Relaxed structures: amorphous SiO2/HfO2 with an oxide layer of 50% Mo and 50% V

Each slab has the added oxide between SiO2 below and HfO2 above. Learned potentials melted, quenched and relaxed it. DFT then relaxed only its middle, for up to 12 steps.

A slab (Hf24Mo4O118Si24V4), relaxed in r2SCAN:
174
Lattice="10.5 0 0 0 10.5 0 0 0 30" pbc="T T F"
O 5.556 5.339 5.064
O 2.915 6.08 5.091
O 3.831 10.454 5.104
O 4.749 7.971 5.185
O 6.627 9.704 5.208
O 1.243 9.675 5.339
O 7.293 3.114 5.617
Si 4.431 6.442 5.57
O 9.223 9.119 5.606
Si 5.069 9.499 5.644
O 1.045 4.351 5.725
O 0.517 7.113 5.723
Si 2.395 0.167 5.902
O 1.891 1.73 5.957
O 9.864 2.401 6.028
Si 1.555 5.878 5.981
Si 6.113 4.17 6.063
Si 0.204 8.68 6.115
Si 7.862 9.688 6.285
Si 0.844 2.901 6.461
O 4.822 3.277 6.535
Si 8.362 2.306 6.594
O 8.015 0.734 6.773
O 4.457 6.346 7.184
O 5.171 9.845 7.243
O 6.718 4.893 7.402
O 2.683 10.059 7.389
O 7.599 8.615 7.499
O 1.917 5.953 7.562
O 0.293 8.938 7.722
Si 4.509 2.993 8.115
O 8.348 3.036 8.065
O 0.941 3.118 8.075
Si 3.371 5.82 8.247
Si 4.021 10.445 8.224
O 3.85 1.557 8.314
Si 7.117 3.914 8.645
O 3.652 4.265 8.664
O 5.892 2.906 8.943
Si 7.093 8.441 9.012
O 5.539 8.077 9.339
Si 0.502 8.91 9.329
O 7.858 7.109 9.47
Si 0.532 3.539 9.598
O 3.557 6.526 9.66
O 10.448 5.037 9.752
O 2.057 9.082 9.84
O 7.464 9.78 9.842
O 10.239 10.247 9.789
O 4.361 10.268 9.819
O 7.523 4.573 10.016
O 9.959 2.425 10.069
O 10.493 7.585 10.086
Si 4.803 7.164 10.468
Si 7.507 6.049 10.633
O 1.749 3.466 10.671
Si 10.176 1.008 10.786
Si 10.283 6.191 10.896
Si 4.562 0.664 11.198
O 5.99 6.299 11.17
O 3.757 2.061 11.258
Si 7.517 10.352 11.354
O 1.137 1.089 11.52
V 2.715 9.052 11.497
O 6.126 0.676 11.592
O 8.812 0.783 11.645
O 8.793 6.125 11.588
O 3.971 7.835 11.682
Si 2.202 2.35 11.754
O 0.772 5.969 12.148
O 7.705 9.063 12.337
O 3.644 10.322 12.257
O 1.459 8.817 12.455
O 2.091 2.728 13.323
Si 0.545 6.391 13.717
O 9.919 7.567 13.854
O 1.754 0.172 14.24
Mo 8.015 8.926 14.197
O 1.804 7.168 14.371
O 0.226 5.118 14.687
Hf 0.868 8.919 14.711
O 6.795 9.96 14.677
V 1.625 1.736 14.81
O 7.435 7.311 14.802
O 9.425 9.776 14.882
O 0.044 1.833 15.473
O 8.082 4.82 15.639
O 2.633 1.815 16.111
Mo 7.234 6.116 16.295
V 0.736 5.155 16.402
O 2.377 5.261 16.425
O 8.048 2.204 16.508
O 5.585 5.516 16.459
O 1.454 8.972 16.531
O 6.372 8.341 16.906
O 0.266 3.692 17.107
Mo 9.557 2.099 17.203
O 3.879 7.424 17.266
O 0.202 6.511 17.364
O 4.522 10.477 17.419
O 8.06 6.402 17.832
Mo 4.992 8.791 17.835
O 9.684 0.438 17.882
O 3.938 3.324 17.864
Hf 4.043 5.245 17.914
Hf 1.902 7.747 18.007
Hf 3.35 1.54 18.155
O 9.2 2.866 18.866
O 2.464 5.943 19.058
O 0.404 8.399 19.238
O 3.08 8.871 19.245
O 1.727 1.498 19.278
O 5.4 5.408 19.262
Hf 9.383 6.885 19.423
O 5.641 8.697 19.465
O 10.461 5.078 19.73
O 8.329 8.505 19.754
Hf 9.043 10.265 19.756
O 7.467 0.803 20.029
O 4.201 1.607 20.012
V 9.076 3.923 20.31
O 8.166 5.625 20.491
O 7.444 3.366 20.733
Hf 6.024 1.688 21.048
Hf 6.202 5.194 21.024
Hf 1.614 5.511 20.956
Hf 4.244 8.681 21.015
Hf 2.408 1.719 21.119
Hf 1.196 8.789 21.117
O 2.31 3.691 21.185
O 2.599 7.311 21.348
O 10.489 7.017 21.421
O 10.252 10.305 21.357
O 10.018 3.302 21.506
O 2.623 10.168 21.474
O 5.151 3.518 21.588
O 5.207 6.941 21.552
O 5.226 10.397 21.609
O 1.143 1.706 23.176
O 6.393 1.707 23.174
O 1.144 5.207 23.178
O 6.394 5.208 23.176
O 1.147 8.701 23.181
O 6.394 8.704 23.177
O 3.866 1.715 23.37
O 9.115 1.706 23.369
O 3.865 5.217 23.372
O 9.117 5.21 23.372
O 3.866 8.712 23.372
O 9.118 8.706 23.372
Hf 4.981 3.465 23.658
Hf 10.231 3.458 23.659
Hf 4.984 6.964 23.66
Hf 10.235 6.958 23.664
Hf 4.981 10.463 23.658
Hf 10.232 10.457 23.659
Hf 2.396 1.713 24.76
Hf 7.643 1.706 24.759
Hf 2.396 5.213 24.764
Hf 7.646 5.207 24.761
Hf 2.398 8.711 24.765
Hf 7.647 8.706 24.761
O 1.1 3.463 25.134
O 6.35 3.461 25.133
O 1.104 6.957 25.14
O 6.354 6.958 25.134
O 1.1 10.463 25.134
O 6.348 10.461 25.133
O 3.542 3.464 25.184
O 8.791 3.455 25.182
O 3.547 6.965 25.191
O 8.796 6.958 25.189
O 3.542 10.464 25.183
O 8.791 10.457 25.183

A slab (Hf24Mo4O118Si24V4), relaxed in r2SCAN:
174
Lattice="10.5 0 0 0 10.5 0 0 0 30" pbc="T T F"
O 7.792 6.409 5.057
O 9.318 0.576 5.171
O 4.4 3.028 5.247
O 6.5 4.325 5.21
O 5.131 6.697 5.165
O 0.735 9.336 5.195
O 9.634 3.344 5.341
O 1.735 3.892 5.432
O 7.236 1.981 5.496
O 10.344 5.91 5.548
O 2.828 7.731 5.454
Si 6.416 5.857 5.632
Si 8.843 1.992 5.831
Si 5.953 2.95 5.812
O 9.013 8.357 5.811
Si 9.833 9.723 5.907
Si 0.259 4.372 5.952
Si 9.035 6.769 6.013
Si 2.049 9.017 6.052
Si 3.193 3.701 6.16
O 2.794 10.474 6.16
Si 3.943 6.858 6.268
O 3.531 5.275 6.641
O 3.059 2.506 7.283
O 6.294 5.914 7.261
O 9.304 1.963 7.4
O 5.747 2.725 7.401
Si 2.815 0.906 7.512
O 4.352 7.884 7.504
O 1.593 8.544 7.535
O 9.842 10.011 7.507
O 0.318 4.396 7.579
O 8.743 6.346 7.585
Si 10.226 0.905 8.234
O 1.346 0.961 8.203
O 3.918 0.04 8.398
Si 7.461 5.685 8.363
O 7.516 4.09 8.68
Si 6.357 2.968 8.848
Si 4.214 8.919 8.818
O 1.651 6.282 8.868
Si 0.778 4.927 9.02
Si 1.554 7.889 9.012
O 7.71 9.523 9.001
O 7.138 1.617 9.18
O 7.098 6.684 9.559
O 1.633 3.751 9.74
O 2.92 8.445 9.691
O 9.573 0.826 9.818
O 0.204 8.304 9.794
O 5.515 8.708 9.793
Si 7.838 0.387 9.853
O 5.188 3.295 9.89
Si 7.106 8.267 9.899
O 9.998 5.252 9.962
O 8.262 8.259 11.072
Si 9.893 8.303 11.223
Si 1.704 3.307 11.314
O 7.386 0.231 11.356
O 1.106 1.754 11.393
Si 4.894 3.305 11.508
Si 10.272 0.863 11.567
Si 10.002 5.363 11.606
O 3.278 3.348 11.727
O 10.345 9.774 11.836
O 8.507 4.922 12.004
O 10.307 6.93 11.988
O 5.553 1.948 12.125
O 0.705 4.352 12.084
O 5.761 4.573 12.063
O 9.167 1.657 12.387
Mo 7.261 1.506 12.872
Si 7.169 4.729 12.914
O 7.317 3.206 13.532
O 7.107 5.889 13.983
O 7.001 0.48 14.13
O 2.857 3.106 15.104
O 8.839 2.54 15.481
O 4.803 4.91 15.52
O 9.179 9.177 15.547
Mo 6.126 6.158 15.656
O 5.49 7.725 15.672
O 5.241 2.175 15.916
O 1.859 0.358 16.127
V 3.993 3.364 16.164
O 1.529 6.104 16.329
O 7.072 5.918 17.026
O 7.54 0.524 17.126
Mo 8.912 2.323 17.16
Mo 9.002 9.582 17.175
O 9.937 0.799 17.338
V 2.713 0.565 17.448
O 4.143 10.055 17.457
Hf 5.768 1.171 17.662
O 3.589 2.134 17.684
O 10.167 3.48 17.682
O 3.395 4.497 17.67
V 2.297 5.94 17.702
O 7.19 2.92 17.787
O 7.668 8.558 17.779
O 3.194 7.346 18.115
O 10.476 8.783 18.076
O 2.035 0.137 18.992
O 1.281 5.504 19.117
O 5.704 10.187 19.306
Hf 3.797 8.864 19.387
O 5.433 2.187 19.474
O 5.478 4.731 19.502
O 8.915 10.021 19.544
O 8.926 2.276 19.602
Hf 3.776 3.535 19.596
O 8.801 4.818 19.558
O 5.443 7.659 19.584
O 1.864 2.723 19.674
Hf 0.045 3.688 19.788
O 9.027 7.617 19.751
Hf 7.176 3.634 19.86
O 1.678 8.242 19.893
Hf 7.207 8.794 19.857
V 10.461 8.766 19.889
Hf 1.945 1.069 20.937
O 3.422 5.07 20.868
Hf 5.328 6.177 20.99
Hf 1.825 6.418 21.006
O 0.28 10.221 21.021
O 3.655 10.271 20.957
Hf 5.429 0.853 21.076
Hf 8.938 0.901 21.054
Hf 8.873 6.119 21.113
O 0.186 5.035 21.318
O 3.716 2.293 21.416
O 7.089 5.042 21.376
O 3.633 7.528 21.419
O 7.165 10.248 21.352
O 0.14 2.243 21.479
O 7.121 2.295 21.466
O 7.135 7.522 21.485
O 0.072 7.573 21.531
O 1.887 6.396 23.146
O 5.388 6.397 23.145
O 8.889 6.397 23.147
O 1.887 1.145 23.154
O 5.385 1.146 23.154
O 8.886 1.147 23.155
O 1.888 3.672 23.344
O 5.384 3.672 23.341
O 8.886 3.673 23.343
O 1.887 8.924 23.343
O 5.392 8.925 23.342
O 8.89 8.926 23.34
Hf 0.136 2.557 23.635
Hf 3.636 2.555 23.636
Hf 7.135 2.558 23.633
Hf 0.138 7.808 23.629
Hf 3.64 7.809 23.626
Hf 7.14 7.809 23.627
Hf 1.889 5.144 24.731
Hf 5.386 5.145 24.729
Hf 8.887 5.145 24.731
Hf 1.888 10.392 24.737
Hf 5.39 10.392 24.736
Hf 8.889 10.393 24.737
O 0.139 1.187 25.109
O 3.635 1.185 25.112
O 7.133 1.189 25.109
O 0.14 6.438 25.103
O 3.636 6.437 25.099
O 7.138 6.44 25.101
O 0.136 3.997 25.158
O 3.638 3.995 25.16
O 7.135 3.999 25.155
O 0.136 9.244 25.161
O 3.64 9.243 25.156
O 7.142 9.246 25.158

A slab (Hf24Mo4O118Si24V4), relaxed in r2SCAN:
174
Lattice="10.5 0 0 0 10.5 0 0 0 31" pbc="T T F"
O 3.676 7.601 5.454
O 3.082 10.198 5.588
O 2.661 4.949 5.744
O 5.307 5.463 5.669
O 2.122 2.226 5.751
O 0.123 4.007 5.946
O 5.762 9.239 5.961
Si 3.829 6.07 6.051
Si 4.127 9.036 6.133
O 0.396 0.261 6.179
O 7.866 4.524 6.203
O 7.292 7.121 6.194
Si 1.979 0.696 6.327
O 8.884 2.026 6.304
Si 1.704 3.715 6.307
O 8.358 9.813 6.258
Si 9.169 3.607 6.628
Si 6.698 5.622 6.55
Si 7.172 8.71 6.627
Si 9.377 0.523 6.756
O 3.804 6.419 7.634
O 4.008 9.13 7.75
O 2.336 0.606 7.921
O 1.901 3.538 7.91
O 6.119 5.39 8.102
O 9.402 3.874 8.213
O 7.287 8.563 8.261
O 9.405 0.626 8.383
O 8.967 6.445 8.497
Si 3.455 10.267 8.745
Si 4.685 5.792 8.825
Si 9.754 5.168 9.118
O 0.86 5.498 9.17
Si 8.414 7.812 9.171
O 4.608 0.813 9.268
Si 2.024 4.344 9.306
O 3.606 4.723 9.436
O 9.713 8.765 9.364
Si 9.637 10.334 9.763
O 2.902 9.462 10.03
O 5.052 6.759 10.061
O 0.472 0.317 10.533
O 9.191 4.837 10.578
O 7.817 7.475 10.615
O 1.583 3.568 10.659
O 8.43 0.005 10.849
Si 4.91 1.282 10.791
O 6.407 1.862 11.028
O 3.985 2.553 11.206
Si 3.343 9.398 11.594
Si 4.814 6.705 11.67
O 4.569 10.481 11.739
O 4.446 5.181 12.047
O 3.741 7.883 12.015
Si 0.792 0.341 12.132
Si 9.113 4.703 12.175
Si 7.677 7.365 12.213
Si 1.364 3.389 12.263
Si 4.205 3.628 12.422
Si 6.9 2.375 12.508
O 8.026 3.535 12.491
O 6.142 7.012 12.518
O 2.056 9.881 12.457
Si 8.434 10.312 12.475
O 1.063 1.848 12.582
O 0.087 4.29 12.731
O 8.631 6.153 12.762
O 7.95 8.818 12.868
O 9.987 10.359 12.957
O 7.552 1.013 13.149
O 2.726 3.708 13.112
O 5.536 3.021 13.197
O 1.044 6.791 14.342
O 4.012 9.134 15.25
O 9.533 8.295 15.378
O 6.921 9.411 15.555
Mo 0.644 7.627 15.73
O 1.298 9.464 15.961
O 9.492 0.15 16.234
O 0.647 2.034 16.602
O 5.383 7.174 16.646
V 3.989 8.309 16.587
Mo 8.205 9.289 16.61
O 7.466 2.088 16.749
O 2.506 7.278 16.683
V 0.613 0.196 16.952
O 0.103 6.572 17.153
O 2.072 4.351 17.398
O 8.187 7.687 17.4
O 2.324 0.86 17.731
O 5.218 1.317 18.021
Mo 1.678 2.734 17.957
O 3.975 9.284 18.028
V 6.94 1.432 18.087
V 5.711 6.521 18.25
O 7.604 10.195 18.193
O 7.063 5.472 18.332
O 0.154 10.051 18.437
Hf 2.002 6.281 18.469
O 4.106 6.009 18.735
Hf 9.027 6.273 18.776
Hf 3.836 0.436 19.117
O 3.195 2.652 19.153
O 0.481 2.798 19.231
O 0.304 5.392 19.244
O 6.174 7.834 19.169
O 1.466 7.913 19.35
O 7.35 2.44 19.432
O 9.115 7.854 19.948
Hf 0.376 9.218 20.34
O 8.76 4.978 20.414
O 5.613 10.22 20.405
O 2.114 10.461 20.439
Hf 7.296 8.939 20.521
O 2.283 5.418 20.688
O 8.996 10.239 20.671
O 5.495 4.53 20.777
Hf 3.608 3.689 20.924
Hf 0.158 4.136 20.89
Hf 7.398 3.645 21.041
O 4.149 1.835 21.429
O 9.367 2.744 21.575
O 1.775 2.83 21.6
O 6.621 7.515 21.691
O 1.043 7.711 21.919
Hf 5.539 0.584 22.232
Hf 2.185 0.932 22.202
O 7.024 1.988 22.189
Hf 8.877 0.923 22.25
Hf 5.593 5.999 22.292
Mo 2.09 6.381 22.333
O 3.666 7.185 22.375
O 0.344 0.003 22.511
O 7.3 9.992 22.616
O 3.749 4.716 22.733
O 0.616 5.067 22.657
O 7.126 4.806 22.752
O 3.755 10.22 22.787
O 2.048 0.832 24.366
O 5.548 0.835 24.36
O 9.039 0.834 24.362
O 2.05 6.083 24.37
O 5.552 6.086 24.372
O 9.041 6.084 24.374
O 2.052 3.554 24.559
O 5.549 3.557 24.564
O 9.047 3.558 24.562
O 2.051 8.804 24.562
O 5.554 8.804 24.565
O 9.05 8.804 24.562
Hf 0.299 9.919 24.847
Hf 3.803 9.918 24.846
Hf 7.3 9.92 24.846
Hf 0.3 4.671 24.851
Hf 3.801 4.671 24.853
Hf 7.298 4.674 24.856
Hf 2.05 2.082 25.949
Hf 5.548 2.08 25.949
Hf 9.046 2.083 25.948
Hf 2.051 7.334 25.954
Hf 5.552 7.333 25.958
Hf 9.049 7.335 25.958
O 0.292 0.787 26.319
O 3.802 0.784 26.319
O 7.295 0.787 26.32
O 0.301 6.037 26.325
O 3.8 6.037 26.328
O 7.297 6.037 26.336
O 0.301 3.227 26.371
O 3.797 3.226 26.378
O 7.298 3.229 26.378
O 0.301 8.48 26.376
O 3.801 8.479 26.376
O 7.303 8.482 26.38

A slab (Hf24Mo4O118Si24V4), relaxed in r2SCAN:
174
Lattice="10.5 0 0 0 10.5 0 0 0 31" pbc="T T F"
O 2.317 4.683 5.45
O 4.77 3.497 5.643
O 10.159 4.002 5.612
O 4.715 6.122 5.721
O 7.372 3.883 6.002
Si 3.841 4.795 6.042
O 1.594 2.268 6.224
Si 1.159 3.825 6.238
O 6.919 7.622 6.254
O 6.469 1.469 6.476
Si 6.066 3.047 6.526
O 2.811 0.039 6.596
Si 8.874 3.632 6.564
O 8.157 9.908 6.597
Si 5.41 7.195 6.731
O 4.389 8.449 6.798
O 8.982 2.022 6.857
O 9.612 7.793 7.011
Si 8.081 8.376 7.138
Si 7.846 0.887 7.153
Si 2.26 1.358 7.372
Si 3.17 9.232 7.489
O 3.602 4.779 7.641
O 1.856 8.238 7.656
O 1.033 4.197 7.825
O 8.996 4.578 7.886
O 5.712 3.369 8.098
Si 0.318 7.854 8.131
O 3.384 2.216 8.185
O 5.585 6.609 8.245
O 1.217 0.791 8.475
Si 4.162 3.597 8.584
O 7.768 0.681 8.739
Si 10.361 4.846 8.739
O 7.567 8.204 8.697
O 0.245 6.421 8.905
O 3.718 9.927 8.866
O 10.392 9.069 9.108
Si 6.572 7.058 9.437
Si 0.243 0.139 9.597
O 9.79 1.468 9.849
O 7.232 5.633 9.813
O 7.72 3.157 9.921
O 4.869 4 10.1
O 10.226 4.071 10.132
O 5.87 10.043 10.209
Si 7.36 0.157 10.251
Si 6.557 4.23 10.35
Si 4.27 10.132 10.331
Si 9.224 2.849 10.495
O 5.719 7.423 10.794
O 8.473 9.612 10.791
O 3.862 1.071 11.02
O 3.431 9.046 11.158
O 0.542 10.26 11.164
O 7.286 1.189 11.53
Si 9.688 9.652 11.895
O 6.815 4.36 11.973
O 1.341 5.616 11.986
O 9.233 2.703 12.124
Si 5.36 6.997 12.351
O 4.393 5.666 12.464
O 9.22 5.71 12.534
O 9.853 8.19 12.458
Si 3.144 8.857 12.743
V 3.842 1.376 12.758
Si 8.326 1.506 12.751
Si 7.705 5.377 12.925
Mo 0.386 6.641 12.918
O 3.467 3.108 13.011
O 1.84 7.989 12.97
O 9.218 0.194 13.056
O 6.782 6.705 13.067
O 5.314 1.171 13.249
O 4.567 8.151 13.181
O 3.023 10.382 13.411
Si 4.05 4.532 13.568
O 7.682 1.941 14.188
O 7.82 4.603 14.365
O 5.322 4.302 14.539
O 2.907 5.069 14.611
O 0.575 6.279 14.63
Mo 6.783 3.27 15.143
O 2.515 7.867 15.494
O 5.316 2.113 15.827
O 6.979 7.873 15.837
Mo 2.301 6.152 15.952
O 0.715 10.163 16.249
O 4.916 9.692 16.368
Hf 2.672 9.582 16.608
O 7.351 3.515 16.692
O 8.153 10.346 16.713
Mo 6.62 9.231 16.753
O 3.045 1.008 17.143
O 1.135 5.44 17.128
V 4.282 2.143 17.218
O 3.564 6.072 17.169
O 3.448 3.557 17.33
V 9.912 10.363 17.355
O 2.269 8.692 18.174
O 10.071 9.058 18.336
O 10.365 1.173 18.37
O 6.511 8.689 18.425
O 5.337 1.859 18.625
Hf 2.419 4.93 18.744
O 1.727 3.322 19.846
O 4.056 4.327 19.761
O 2.108 6.604 19.835
O 7.488 0.529 19.869
Hf 1.092 8.603 19.914
O 2.284 0.022 20.004
O 4.763 6.878 20.061
Hf 0.84 1.462 20.213
V 6.044 1.49 20.2
O 6.802 3.298 20.185
O 7.243 6.679 20.159
O 5.182 10.332 20.256
Hf 6.018 8.409 20.41
Hf 5.825 5.154 20.493
O 10.094 7.576 20.646
O 10.384 10.144 20.759
O 9.545 4.85 21.084
O 4.6 1.873 21.346
O 9.697 1.925 21.314
Hf 8.609 0.06 21.525
Hf 3.161 3.522 21.524
Hf 8.73 6.592 21.49
Hf 3.547 10.421 21.535
Hf 8.357 3.395 21.564
Hf 3.3 6.819 21.55
O 2.06 8.586 21.825
O 7.504 8.764 21.835
O 4.566 8.591 21.855
O 2.063 1.683 21.983
O 4.585 5.119 22.027
O 7.194 1.562 22.055
O 2.055 5.136 22.061
O 7.185 5.069 22.098
O 3.187 3.389 23.658
O 8.438 3.386 23.661
O 3.182 6.896 23.656
O 8.434 6.885 23.66
O 3.189 10.387 23.654
O 8.44 10.38 23.662
O 0.661 3.389 23.85
O 0.658 6.89 23.849
O 0.663 10.388 23.849
O 5.914 3.387 23.855
O 5.909 6.887 23.852
O 5.914 10.387 23.854
Hf 1.779 1.638 24.139
Hf 7.029 1.636 24.147
Hf 1.776 5.141 24.14
Hf 7.026 5.139 24.146
Hf 1.778 8.639 24.138
Hf 7.027 8.637 24.145
Hf 4.442 3.386 25.242
Hf 9.694 3.386 25.242
Hf 4.439 6.889 25.24
Hf 9.692 6.887 25.242
Hf 4.442 10.386 25.239
Hf 9.697 10.384 25.241
O 3.15 1.64 25.611
O 8.403 1.639 25.617
O 3.147 5.143 25.611
O 8.4 5.139 25.616
O 3.149 8.643 25.611
O 8.4 8.636 25.618
O 0.343 1.636 25.662
O 5.59 1.636 25.668
O 0.341 5.138 25.665
O 5.587 5.138 25.668
O 0.342 8.637 25.665
O 5.59 8.635 25.667

A slab (Hf24Mo4O118Si24V4), relaxed in r2SCAN:
174
Lattice="10.5 0 0 0 10.5 0 0 0 31" pbc="T T F"
O 1.498 8.148 5.461
O 4.139 8.991 5.59
O 9.318 9.075 5.562
O 6.758 9.815 5.83
O 3.448 6.298 5.88
Si 2.994 7.885 6.064
Si 0.307 8.926 6.252
O 0.81 10.486 6.355
Si 5.265 9.789 6.516
Si 8.231 9.89 6.489
O 5.073 0.924 6.691
O 8.931 0.849 6.88
O 4.364 3.748 6.921
O 0.397 2.699 7.133
Si 3.603 5.219 7.141
Si 0.012 1.104 7.243
Si 4.455 2.186 7.528
O 2.082 4.79 7.572
O 2.952 1.601 7.726
O 2.825 8.132 7.671
O 10.45 8.149 7.67
O 5.263 8.869 7.894
O 8.076 9.159 7.922
Si 1.056 3.74 8.241
O 4.382 6.175 8.249
O 8.307 6.559 8.341
Si 4.171 7.804 8.53
Si 9.045 8.014 8.5
O 0.596 0.721 8.741
O 5.297 2.321 8.927
O 6.665 4.502 9.042
O 10.365 4.466 9.048
Si 2.056 1.378 9.059
O 1.784 2.924 9.449
Si 7.555 5.723 9.536
Si 5.684 3.542 9.913
O 6.443 6.711 10.108
O 4.266 8.149 10.094
O 8.821 8.368 10.101
O 2.892 0.639 10.216
O 2.199 5.558 10.334
Si 0.583 5.176 10.406
O 4.328 4.172 10.514
O 8.38 5.006 10.786
O 0.011 6.604 10.897
Si 5.397 7.463 11.057
O 6.559 3.126 11.197
Si 3.432 5.211 11.365
O 8.922 2.315 11.546
Si 8.102 8.659 11.539
O 0.411 4.11 11.608
Si 8.016 3.675 11.666
Si 3.011 0.695 11.827
O 6.469 8.462 11.775
O 8.352 10.221 11.841
O 4.452 6.404 11.866
O 1.667 1.379 12.439
O 4.242 1.578 12.428
Si 10.412 7.124 12.447
O 3.124 9.685 12.411
Si 8.63 1.092 12.577
O 8.91 7.72 12.605
O 2.7 4.671 12.728
O 0.984 8.29 12.725
Si 1.095 4.508 13.027
O 7.958 4.069 13.253
O 0.347 5.901 13.441
Si 2.199 8.964 13.54
O 9.89 0.953 13.611
O 7.456 1.531 13.598
O 0.785 3.321 14.07
Mo 1.026 1.438 14.243
Mo 4.631 1.622 14.313
Si 7.354 2.998 14.335
O 5.135 0.023 14.392
O 5.715 3.145 14.354
O 3.027 8.038 14.53
O 1.544 10.172 14.451
O 2.887 1.906 14.669
O 7.986 3.006 15.789
O 0.594 1.626 16.068
O 4.772 1.645 16.329
O 2.928 5.775 16.296
O 5.593 7.082 16.28
Hf 3.775 7.697 16.328
O 8.12 7.72 16.55
O 0.463 6.902 16.724
O 0.876 4.132 17.097
O 3.963 9.627 17.058
V 7.026 6.893 17.29
O 7.382 5.182 17.457
Mo 1.592 5.934 17.478
O 6.524 10.199 17.534
V 0.787 2.509 17.557
Mo 5.035 0.447 17.651
Hf 7.823 3.313 17.768
O 2.272 1.992 18.129
O 2.749 7.459 18.089
O 6.295 2.246 18.271
O 9.653 2.327 18.265
O 9.484 6.663 18.76
O 6.471 7.528 18.885
O 1.566 5.637 19.353
O 4.517 0.675 19.513
O 8.6 8.924 19.842
O 7.869 3.634 19.919
O 0.843 0.678 20.041
O 0.935 3.212 20.012
O 4.565 6.023 20.012
O 4.359 3.154 20.124
V 9.499 7.464 20.136
O 4.452 8.419 20.127
O 7.976 1.016 20.153
Hf 2.627 1.966 20.248
Hf 2.724 7.251 20.203
O 0.825 8.15 20.183
Hf 6.202 2.075 20.33
Hf 9.751 1.938 20.438
V 5.953 7.129 20.513
O 7.76 6.681 20.696
O 9.862 5.827 21.332
Hf 0.959 4.639 21.455
Hf 4.37 4.592 21.531
Hf 0.868 9.742 21.518
Hf 4.441 9.84 21.517
Hf 8.022 9.934 21.514
O 2.792 0.501 21.594
Hf 7.969 4.847 21.565
O 6.087 0.5 21.658
O 2.637 5.79 21.68
O 9.71 0.538 21.922
O 6.045 5.777 21.854
O 6.219 8.45 21.861
O 2.663 8.508 21.948
O 2.623 3.226 21.966
O 6.223 3.302 21.966
O 9.66 3.335 21.964
O 9.646 8.539 22.063
O 0.931 4.405 23.63
O 4.431 4.401 23.633
O 7.913 4.404 23.635
O 4.415 9.648 23.63
O 7.934 9.65 23.634
O 0.93 9.655 23.635
O 0.925 1.882 23.832
O 4.424 1.872 23.816
O 7.919 1.877 23.822
O 0.93 7.128 23.822
O 4.428 7.124 23.824
O 7.931 7.128 23.832
Hf 2.678 2.995 24.113
Hf 6.17 2.997 24.117
Hf 9.672 2.993 24.115
Hf 2.678 8.245 24.115
Hf 6.178 8.239 24.114
Hf 9.681 8.246 24.121
Hf 0.926 0.409 25.219
Hf 4.422 0.408 25.211
Hf 7.922 0.411 25.213
Hf 0.93 5.661 25.213
Hf 4.427 5.657 25.217
Hf 7.926 5.657 25.219
O 2.679 1.559 25.642
O 6.169 1.558 25.642
O 9.668 1.558 25.641
O 2.679 4.368 25.585
O 6.172 4.365 25.595
O 9.675 4.367 25.581
O 2.677 6.809 25.643
O 6.176 6.807 25.644
O 9.682 6.807 25.644
O 2.674 9.617 25.591
O 6.172 9.617 25.577
O 9.68 9.619 25.592
